Relaxed structures from a DFT study of SiH2Cl2 adsorbed on Si-terminated C49-TiSi2(021) (axes a < c < b)

They can include metastable forms and reference structures, such as a clean host or a free molecule. Learned potentials proposed many of the starting structures, and made any amorphous part.

A slab (Cl2H2Si61Ti30), relaxed in rev-vdW-DF2 with the first 50 atoms held:
95
Lattice="11.7086 0 0 -1.6479 11.592 0 0 0 27.5" pbc="T T F"
Si 1.822 2.099 6
Si 10.859 4.418 6
Si 8.188 6.736 6
Si 5.517 9.055 6
Si 2.845 11.373 6
Si 8.806 2.053 6.371
Si 6.135 4.371 6.371
Si 3.464 6.689 6.371
Si 0.793 9.008 6.371
Si 9.83 11.326 6.371
Ti 7.108 0.096 7.026
Ti 4.437 2.414 7.026
Ti 1.766 4.732 7.026
Ti -0.906 7.051 7.026
Ti 8.132 9.369 7.026
Ti 11.299 2.226 7.299
Ti 8.627 4.544 7.299
Ti 5.956 6.863 7.299
Ti 3.285 9.181 7.299
Ti 0.614 11.499 7.299
Si 9.6 0.269 7.954
Si 6.929 2.587 7.954
Si 4.258 4.906 7.954
Si 1.586 7.224 7.954
Si -1.085 9.543 7.954
Si 4.876 0.222 8.325
Si 2.205 2.541 8.325
Si -0.466 4.859 8.325
Si 8.571 7.177 8.325
Si 5.9 9.496 8.325
Si 0.732 0.844 9.162
Si 9.77 3.162 9.162
Si 7.098 5.481 9.162
Si 4.427 7.799 9.162
Si 1.756 10.117 9.162
Si 7.717 0.797 9.533
Si 5.045 3.115 9.533
Si 2.374 5.434 9.533
Si -0.297 7.752 9.533
Si 8.74 10.07 9.533
Ti 3.347 1.158 10.188
Ti 0.676 3.477 10.188
Ti 9.713 5.795 10.188
Ti 7.042 8.114 10.188
Ti 4.371 10.432 10.188
Ti 10.209 0.97 10.46
Ti 7.538 3.289 10.46
Ti 4.866 5.607 10.46
Ti 2.195 7.926 10.46
Ti -0.476 10.244 10.46
Si 5.837 1.334 11.137
Si 3.175 3.653 11.132
Si 0.494 5.977 11.114
Si 9.538 8.299 11.13
Si 6.867 10.613 11.13
Si 1.146 1.312 11.519
Si 10.159 3.614 11.498
Si 7.513 5.949 11.509
Si 4.85 8.283 11.519
Si 2.16 10.591 11.518
Si 8.699 1.937 12.33
Si 6.034 4.26 12.329
Si 3.4 6.591 12.327
Si 0.694 8.895 12.333
Si 9.734 11.211 12.321
Si 3.914 1.823 12.813
Si 1.245 4.146 12.801
Si 10.293 6.462 12.804
Si 7.61 8.795 12.802
Si 4.948 11.098 12.802
Ti 11.253 2.158 13.349
Ti 5.933 6.793 13.344
Ti 3.225 9.142 13.339
Ti 8.57 4.495 13.351
Ti 0.564 11.43 13.352
Ti 1.159 6.696 13.55
Ti 6.444 2.039 13.615
Ti 3.764 4.379 13.587
Ti 10.171 8.992 13.594
Ti 7.487 11.325 13.606
Si 4.78 0.112 14.349
Si -0.635 4.678 14.315
Si 8.468 7.113 14.34
Si 2.11 2.449 14.358
Si 5.829 9.427 14.375
Si 8.871 2.138 14.648
Si 6.206 4.444 14.646
Si 9.916 11.396 14.641
Si 3.698 6.96 14.676
H 2.59 5.738 14.77
Si 0.883 9.005 14.784
Si 0.09 6.397 15.869
H 10.579 6.932 16.535
Cl 1.164 9.467 16.841
Cl 1.279 5.678 17.428

A slab (Cl2H2Si61Ti30), relaxed in rev-vdW-DF2 with the first 50 atoms held:
95
Lattice="11.7086 0 0 -1.6479 11.592 0 0 0 27.5" pbc="T T F"
Si 1.822 2.099 6
Si 10.859 4.418 6
Si 8.188 6.736 6
Si 5.517 9.055 6
Si 2.845 11.373 6
Si 8.806 2.053 6.371
Si 6.135 4.371 6.371
Si 3.464 6.689 6.371
Si 0.793 9.008 6.371
Si 9.83 11.326 6.371
Ti 7.108 0.096 7.026
Ti 4.437 2.414 7.026
Ti 1.766 4.732 7.026
Ti -0.906 7.051 7.026
Ti 8.132 9.369 7.026
Ti 11.299 2.226 7.299
Ti 8.627 4.544 7.299
Ti 5.956 6.863 7.299
Ti 3.285 9.181 7.299
Ti 0.614 11.499 7.299
Si 9.6 0.269 7.954
Si 6.929 2.587 7.954
Si 4.258 4.906 7.954
Si 1.586 7.224 7.954
Si -1.085 9.543 7.954
Si 4.876 0.222 8.325
Si 2.205 2.541 8.325
Si -0.466 4.859 8.325
Si 8.571 7.177 8.325
Si 5.9 9.496 8.325
Si 0.732 0.844 9.162
Si 9.77 3.162 9.162
Si 7.098 5.481 9.162
Si 4.427 7.799 9.162
Si 1.756 10.117 9.162
Si 7.717 0.797 9.533
Si 5.045 3.115 9.533
Si 2.374 5.434 9.533
Si -0.297 7.752 9.533
Si 8.74 10.07 9.533
Ti 3.347 1.158 10.188
Ti 0.676 3.477 10.188
Ti 9.713 5.795 10.188
Ti 7.042 8.114 10.188
Ti 4.371 10.432 10.188
Ti 10.209 0.97 10.46
Ti 7.538 3.289 10.46
Ti 4.866 5.607 10.46
Ti 2.195 7.926 10.46
Ti -0.476 10.244 10.46
Si 5.845 1.337 11.136
Si 3.174 3.655 11.134
Si 0.501 5.974 11.134
Si 9.538 8.293 11.135
Si 6.867 10.611 11.136
Si 1.149 1.324 11.516
Si 10.186 3.642 11.515
Si 7.515 5.96 11.516
Si 4.844 8.279 11.516
Si 2.172 10.598 11.516
Si 8.715 1.947 12.324
Si 6.044 4.266 12.327
Si 3.373 6.584 12.327
Si 0.702 8.903 12.327
Si 9.739 11.221 12.326
Si 3.925 1.825 12.812
Si 1.257 4.141 12.81
Si 10.29 6.463 12.812
Si 7.62 8.78 12.812
Si 4.948 11.098 12.814
Ti 11.249 2.172 13.337
Ti 8.58 4.487 13.336
Ti 5.909 6.807 13.339
Ti 3.237 9.126 13.338
Ti 0.564 11.445 13.339
Ti 6.461 2.048 13.615
Ti 3.789 4.366 13.614
Ti 1.119 6.685 13.611
Ti 10.156 9.002 13.614
Ti 7.485 11.322 13.615
Si 4.793 0.127 14.366
Si 2.126 2.445 14.367
Si -0.547 4.762 14.351
Si 8.486 7.085 14.367
Si 5.818 9.4 14.366
Si 8.884 2.141 14.641
Si 6.215 4.462 14.643
Si 3.544 6.782 14.643
Si 0.873 9.099 14.643
Si 9.909 11.417 14.642
H 0.098 5.167 17.587
Cl -0.319 2.303 17.702
Cl 8.961 4.629 17.707
Si 10.898 4.219 18.274
H 10.97 4.29 19.752

A slab (Cl2H2Si61Ti30), relaxed in rev-vdW-DF2 with the first 50 atoms held:
95
Lattice="11.7086 0 0 -1.6479 11.592 0 0 0 27.5" pbc="T T F"
Si 1.822 2.099 6
Si 10.859 4.418 6
Si 8.188 6.736 6
Si 5.517 9.055 6
Si 2.845 11.373 6
Si 8.806 2.053 6.371
Si 6.135 4.371 6.371
Si 3.464 6.689 6.371
Si 0.793 9.008 6.371
Si 9.83 11.326 6.371
Ti 7.108 0.096 7.026
Ti 4.437 2.414 7.026
Ti 1.766 4.732 7.026
Ti -0.906 7.051 7.026
Ti 8.132 9.369 7.026
Ti 11.299 2.226 7.299
Ti 8.627 4.544 7.299
Ti 5.956 6.863 7.299
Ti 3.285 9.181 7.299
Ti 0.614 11.499 7.299
Si 9.6 0.269 7.954
Si 6.929 2.587 7.954
Si 4.258 4.906 7.954
Si 1.586 7.224 7.954
Si -1.085 9.543 7.954
Si 4.876 0.222 8.325
Si 2.205 2.541 8.325
Si -0.466 4.859 8.325
Si 8.571 7.177 8.325
Si 5.9 9.496 8.325
Si 0.732 0.844 9.162
Si 9.77 3.162 9.162
Si 7.098 5.481 9.162
Si 4.427 7.799 9.162
Si 1.756 10.117 9.162
Si 7.717 0.797 9.533
Si 5.045 3.115 9.533
Si 2.374 5.434 9.533
Si -0.297 7.752 9.533
Si 8.74 10.07 9.533
Ti 3.347 1.158 10.188
Ti 0.676 3.477 10.188
Ti 9.713 5.795 10.188
Ti 7.042 8.114 10.188
Ti 4.371 10.432 10.188
Ti 10.209 0.97 10.46
Ti 7.538 3.289 10.46
Ti 4.866 5.607 10.46
Ti 2.195 7.926 10.46
Ti -0.476 10.244 10.46
Si 5.848 1.331 11.114
Si 3.169 3.658 11.132
Si 0.5 5.967 11.137
Si 9.54 8.293 11.13
Si 6.874 10.611 11.13
Si 1.138 1.319 11.519
Si 10.182 3.629 11.518
Si 7.518 5.968 11.519
Si 4.832 8.276 11.509
Si 2.148 10.566 11.498
Si 8.709 1.94 12.333
Si 6.047 4.294 12.327
Si 3.369 6.573 12.329
Si 0.694 8.885 12.33
Si 9.729 11.215 12.321
Si 3.929 1.816 12.8
Si 1.254 4.132 12.813
Si 10.29 6.46 12.801
Si 7.636 8.773 12.802
Si 4.949 11.099 12.803
Ti 8.596 4.48 13.338
Ti 5.89 6.83 13.344
Ti 0.553 11.445 13.35
Ti 11.237 2.168 13.352
Ti 3.244 9.118 13.351
Ti 6.465 2.089 13.551
Ti 3.805 4.343 13.587
Ti 1.111 6.667 13.615
Ti 10.159 9.006 13.605
Ti 7.47 11.335 13.594
Si 4.722 0.032 14.315
Si -0.563 4.748 14.348
Si 5.85 9.384 14.34
Si 2.127 2.434 14.358
Si 8.513 7.098 14.374
Si 3.526 6.77 14.646
Si 0.868 9.084 14.648
Si 9.887 11.421 14.641
Si 6.37 4.639 14.676
Si 8.792 2.143 14.784
H 5.315 3.371 14.771
Si 6.324 0.989 15.873
H 5.379 11.448 16.536
Cl 9.21 2.495 16.839
Cl 5.452 2.069 17.433

A slab (Cl2H2Si61Ti30), relaxed in rev-vdW-DF2 with the first 50 atoms held:
95
Lattice="11.7086 0 0 -1.6479 11.592 0 0 0 27.5" pbc="T T F"
Si 1.822 2.099 6
Si 10.859 4.418 6
Si 8.188 6.736 6
Si 5.517 9.055 6
Si 2.845 11.373 6
Si 8.806 2.053 6.371
Si 6.135 4.371 6.371
Si 3.464 6.689 6.371
Si 0.793 9.008 6.371
Si 9.83 11.326 6.371
Ti 7.108 0.096 7.026
Ti 4.437 2.414 7.026
Ti 1.766 4.732 7.026
Ti -0.906 7.051 7.026
Ti 8.132 9.369 7.026
Ti 11.299 2.226 7.299
Ti 8.627 4.544 7.299
Ti 5.956 6.863 7.299
Ti 3.285 9.181 7.299
Ti 0.614 11.499 7.299
Si 9.6 0.269 7.954
Si 6.929 2.587 7.954
Si 4.258 4.906 7.954
Si 1.586 7.224 7.954
Si -1.085 9.543 7.954
Si 4.876 0.222 8.325
Si 2.205 2.541 8.325
Si -0.466 4.859 8.325
Si 8.571 7.177 8.325
Si 5.9 9.496 8.325
Si 0.732 0.844 9.162
Si 9.77 3.162 9.162
Si 7.098 5.481 9.162
Si 4.427 7.799 9.162
Si 1.756 10.117 9.162
Si 7.717 0.797 9.533
Si 5.045 3.115 9.533
Si 2.374 5.434 9.533
Si -0.297 7.752 9.533
Si 8.74 10.07 9.533
Ti 3.347 1.158 10.188
Ti 0.676 3.477 10.188
Ti 9.713 5.795 10.188
Ti 7.042 8.114 10.188
Ti 4.371 10.432 10.188
Ti 10.209 0.97 10.46
Ti 7.538 3.289 10.46
Ti 4.866 5.607 10.46
Ti 2.195 7.926 10.46
Ti -0.476 10.244 10.46
Si 5.843 1.338 11.136
Si 3.173 3.655 11.136
Si 0.502 5.973 11.135
Si 9.538 8.292 11.134
Si 6.867 10.611 11.135
Si 1.148 1.324 11.516
Si 10.186 3.642 11.516
Si 7.515 5.96 11.515
Si 4.843 8.279 11.516
Si 2.173 10.597 11.516
Si 8.716 1.947 12.326
Si 6.043 4.265 12.323
Si 3.372 6.584 12.326
Si 0.702 8.903 12.327
Si 9.739 11.221 12.326
Si 3.925 1.824 12.814
Si 1.253 4.143 12.813
Si 10.294 6.46 12.809
Si 7.618 8.781 12.813
Si 4.949 11.098 12.812
Ti 11.249 2.171 13.339
Ti 8.578 4.49 13.336
Ti 5.909 6.805 13.336
Ti 3.238 9.125 13.339
Ti 0.566 11.444 13.338
Ti 6.461 2.048 13.614
Ti 3.789 4.367 13.615
Ti 1.118 6.685 13.614
Ti 10.156 9.003 13.611
Ti 7.485 11.32 13.615
Si 4.794 0.126 14.366
Si 2.121 2.446 14.366
Si -0.548 4.764 14.368
Si 8.491 7.08 14.353
Si 5.815 9.404 14.367
Si 8.885 2.143 14.642
Si 6.212 4.459 14.64
Si 3.543 6.78 14.643
Si 0.872 9.1 14.643
Si 9.911 11.418 14.643
H 9.073 7.409 17.599
Cl 8.606 4.553 17.724
Cl 6.219 6.924 17.707
Si 8.145 6.48 18.286
H 8.211 6.557 19.764

A slab (Cl2H2Si61Ti30), relaxed in rev-vdW-DF2 with the first 50 atoms held:
95
Lattice="11.7086 0 0 -1.6479 11.592 0 0 0 27.5" pbc="T T F"
Si 1.822 2.099 6
Si 10.859 4.418 6
Si 8.188 6.736 6
Si 5.517 9.055 6
Si 2.845 11.373 6
Si 8.806 2.053 6.371
Si 6.135 4.371 6.371
Si 3.464 6.689 6.371
Si 0.793 9.008 6.371
Si 9.83 11.326 6.371
Ti 7.108 0.096 7.026
Ti 4.437 2.414 7.026
Ti 1.766 4.732 7.026
Ti -0.906 7.051 7.026
Ti 8.132 9.369 7.026
Ti 11.299 2.226 7.299
Ti 8.627 4.544 7.299
Ti 5.956 6.863 7.299
Ti 3.285 9.181 7.299
Ti 0.614 11.499 7.299
Si 9.6 0.269 7.954
Si 6.929 2.587 7.954
Si 4.258 4.906 7.954
Si 1.586 7.224 7.954
Si -1.085 9.543 7.954
Si 4.876 0.222 8.325
Si 2.205 2.541 8.325
Si -0.466 4.859 8.325
Si 8.571 7.177 8.325
Si 5.9 9.496 8.325
Si 0.732 0.844 9.162
Si 9.77 3.162 9.162
Si 7.098 5.481 9.162
Si 4.427 7.799 9.162
Si 1.756 10.117 9.162
Si 7.717 0.797 9.533
Si 5.045 3.115 9.533
Si 2.374 5.434 9.533
Si -0.297 7.752 9.533
Si 8.74 10.07 9.533
Ti 3.347 1.158 10.188
Ti 0.676 3.477 10.188
Ti 9.713 5.795 10.188
Ti 7.042 8.114 10.188
Ti 4.371 10.432 10.188
Ti 10.209 0.97 10.46
Ti 7.538 3.289 10.46
Ti 4.866 5.607 10.46
Ti 2.195 7.926 10.46
Ti -0.476 10.244 10.46
Si 5.854 1.332 11.127
Si 3.174 3.657 11.132
Si 0.495 5.983 11.127
Si 9.537 8.288 11.134
Si 6.864 10.608 11.134
Si 1.121 1.291 11.496
Si 10.178 3.642 11.511
Si 7.506 5.949 11.51
Si 4.833 8.269 11.51
Si 2.173 10.589 11.511
Si 8.707 1.946 12.321
Si 6.022 4.257 12.334
Si 3.368 6.562 12.334
Si 0.701 8.894 12.322
Si 9.722 11.202 12.323
Si 3.955 1.811 12.787
Si 1.236 4.17 12.787
Si 10.285 6.46 12.809
Si 7.624 8.784 12.801
Si 4.948 11.092 12.809
Ti 11.234 2.179 13.34
Ti 8.57 4.489 13.336
Ti 5.914 6.814 13.329
Ti 3.238 9.116 13.336
Ti 0.576 11.429 13.34
Ti 6.467 2.042 13.611
Ti 1.111 6.69 13.61
Ti 10.158 8.999 13.611
Ti 7.48 11.323 13.611
Ti 3.773 4.348 13.713
Si 2.009 2.314 14.193
Si 4.802 0.121 14.373
Si -0.556 4.771 14.373
Si 8.488 7.092 14.362
Si 5.827 9.402 14.363
Si 8.884 2.149 14.64
Si 6.233 4.508 14.642
Si 3.586 6.805 14.643
Si 0.877 9.098 14.641
Si 9.892 11.398 14.642
H 2.9 3.343 15.116
Si 3.967 4.572 16.403
H 4.863 5.603 17.022
Cl 4.591 2.776 17.326
Cl 2.103 4.937 17.329
